Relaxed surfaces of InHf4N3 (P63/mmc)

Miller indices refer to the conventional cell with roughly a = 3.2 Å, c = 25.1 Å. A slab's termination, or an adsorbate's site, needn't be the most stable one. Unless it was free, the lattice is the bulk crystal's, which may come from another functional.

A (0001) slab (8 Hf, 2 In and 6 N atoms), relaxed in LDA with the first 9 atoms held:
16
Lattice="3.1666 0 0 -1.5833 2.7423 0 0 0 37.5091" pbc="T T F"
Hf 0 1.828 12.401
N 0 0 13.731
Hf 1.583 0.914 15.06
N 0 1.828 16.306
Hf 0 0 17.548
In 1.583 0.914 19.961
Hf 0 0 22.374
N 0 1.828 23.616
Hf 1.583 0.914 24.862
In 0 1.828 7.449
Hf 0 0 9.911
N 1.583 0.914 11.159
N 0 0 26.184
Hf 0 1.828 27.517
N 1.583 0.914 28.753
Hf 0 0 30.001

A (10-10) slab (32 Hf, 8 In and 24 N atoms), relaxed in LDA with the first 40 atoms held:
64
Lattice="3.1666 0 0 0 24.9222 0 0 0 30.5398" pbc="T T F"
Hf 1.583 1.329 12.071
Hf 1.583 11.132 12.071
N 1.583 15.037 12.071
N 1.583 22.346 12.071
N 0 2.576 12.985
N 0 9.885 12.985
Hf 0 13.79 12.985
In 0 18.692 12.985
Hf 0 23.593 12.985
N 1.583 0 13.899
Hf 1.583 3.817 13.899
Hf 1.583 8.644 13.899
N 1.583 12.461 13.899
Hf 1.583 16.279 13.899
Hf 1.583 21.105 13.899
Hf 0 1.329 14.813
In 0 6.231 14.813
Hf 0 11.132 14.813
N 0 15.037 14.813
N 0 22.346 14.813
N 1.583 2.576 15.727
N 1.583 9.885 15.727
Hf 1.583 13.79 15.727
In 1.583 18.692 15.727
Hf 1.583 23.593 15.727
N 0 0 16.641
Hf 0 3.817 16.641
Hf 0 8.644 16.641
N 0 12.461 16.641
Hf 0 16.279 16.641
Hf 0 21.105 16.641
Hf 1.583 1.329 17.555
In 1.583 6.231 17.555
Hf 1.583 11.132 17.555
N 1.583 15.037 17.555
N 1.583 22.346 17.555
N 0 2.576 18.469
N 0 9.885 18.469
Hf 0 13.79 18.469
Hf 0 23.593 18.469
In 0 18.692 7.573
Hf 1.583 16.203 8.568
Hf 1.583 21.181 8.568
N 0 14.933 9.284
N 0 22.45 9.284
In 1.583 18.692 10.234
Hf 1.583 13.777 10.343
Hf 1.583 23.606 10.343
N 0 0.077 11.139
N 0 12.384 11.139
Hf 0 16.287 11.162
Hf 0 21.097 11.162
Hf 1.583 3.826 19.378
Hf 1.583 8.636 19.378
N 1.583 12.538 19.401
N 1.583 24.845 19.401
Hf 0 1.316 20.197
Hf 0 11.145 20.197
In 0 6.231 20.306
N 1.583 2.472 21.256
N 1.583 9.989 21.256
Hf 0 3.742 21.972
Hf 0 8.72 21.972
In 1.583 6.231 22.967

A (10-11) slab (32 Hf, 8 In and 24 N atoms), relaxed in LDA with the first 40 atoms held:
64
Lattice="3.1666 0 0 1.5833 25.0726 0 0 0 30.637" pbc="T T F"
N 3.167 24.173 11.816
N 3.167 9.026 11.989
Hf 3.167 12.908 12.416
N 1.583 21.512 12.443
Hf 1.583 7.692 12.761
Hf 3.167 0.322 12.87
In 3.167 17.78 12.952
N 1.583 11.487 13.179
In 3.167 5.193 13.406
Hf 3.167 22.652 13.488
Hf 1.583 15.281 13.596
N 1.583 1.461 13.915
Hf 3.167 10.065 13.942
Hf 1.583 20.078 14.124
N 3.167 13.947 14.369
N 1.583 23.873 14.542
N 1.583 8.726 14.714
Hf 3.167 2.595 14.959
Hf 1.583 12.608 15.142
N 3.167 21.212 15.169
Hf 3.167 7.392 15.487
Hf 1.583 0.022 15.596
In 1.583 17.48 15.678
N 3.167 11.187 15.905
In 1.583 4.893 16.132
Hf 1.583 22.352 16.214
Hf 3.167 14.981 16.322
N 3.167 1.161 16.641
Hf 1.583 9.765 16.668
Hf 3.167 19.778 16.85
N 1.583 13.647 17.095
N 3.167 23.573 17.268
N 3.167 8.426 17.44
Hf 1.583 2.295 17.685
Hf 3.167 12.308 17.867
N 1.583 20.912 17.895
Hf 1.583 7.092 18.213
Hf 1.583 24.794 18.322
N 1.583 10.887 18.631
In 3.167 4.593 18.858
In 3.167 18.355 7.565
Hf 1.583 15.781 8.287
Hf 1.583 20.712 8.826
N 3.167 14.439 8.86
N 3.166 21.893 9.674
Hf 1.583 13.185 9.787
In 1.583 18.071 10.214
N 3.167 11.728 10.459
Hf 3.167 15.585 10.878
Hf 1.583 22.92 10.854
Hf 1.583 10.437 11.342
Hf 3.167 20.354 11.406
N 1.583 14.236 11.639
Hf 3.167 22.148 18.826
Hf 3.167 9.462 19.302
N 1.583 0.858 19.366
N 1.583 23.209 19.96
N 1.583 8.213 20.226
Hf 3.167 2.023 20.439
Hf 3.167 6.878 20.804
Hf 3.167 24.48 20.923
In 1.583 4.433 21.706
N 3.167 0.408 22.103
Hf 1.583 1.572 22.904

A (10-12) slab (32 Hf, 8 In and 24 N atoms), relaxed in LDA with the first 38 atoms held:
64
Lattice="3.1666 0 0 0 25.5186 0 0 0 30.0321" pbc="T T F"
Hf 0 14.719 11.819
N 0 8.082 12.231
Hf 0 24.852 12.177
N 1.583 13.31 12.445
Hf 1.583 22.059 12.498
Hf 1.583 6.673 12.856
Hf 0 19.433 12.856
Hf 0 11.896 13.07
In 0 4.12 13.231
N 1.583 0.355 13.338
N 1.583 10.402 13.677
N 0 23.161 13.677
N 1.583 20.449 14.016
In 0 16.683 14.123
Hf 0 8.907 14.284
Hf 0 1.371 14.497
Hf 1.583 14.13 14.497
N 1.583 7.493 14.909
Hf 1.583 24.263 14.855
N 0 12.721 15.123
Hf 0 21.47 15.177
Hf 0 6.084 15.535
Hf 1.583 18.843 15.535
Hf 1.583 11.307 15.748
In 1.583 3.531 15.909
N 0 25.284 16.016
N 0 9.812 16.355
N 1.583 22.572 16.355
N 0 19.859 16.694
In 1.583 16.094 16.802
Hf 1.583 8.318 16.962
Hf 1.583 0.781 17.176
Hf 0 13.54 17.176
Hf 0 23.673 17.534
N 0 6.904 17.587
N 1.583 12.132 17.802
Hf 1.583 20.88 17.855
Hf 1.583 5.495 18.213
Hf 0 20.718 7.737
In 0 17.734 8.603
N 1.583 21.787 8.658
Hf 1.583 15.186 9.259
N 0 13.793 9.7
Hf 0 22.666 9.94
Hf 1.583 20.013 10.143
Hf 1.583 12.457 10.488
N 0 10.931 11.005
N 1.583 23.848 11.004
N 0 21.052 11.336
In 1.583 17.296 11.376
Hf 1.583 9.554 11.744
Hf 0 10.66 18.288
In 0 2.918 18.656
N 1.583 24.681 18.696
N 1.583 9.283 19.027
N 0 21.884 19.028
Hf 0 7.757 19.544
Hf 0 0.201 19.889
Hf 1.583 23.066 20.092
N 1.583 6.421 20.332
Hf 0 5.028 20.773
In 1.583 2.48 21.429
N 0 23.946 21.374
Hf 1.583 25.014 22.295
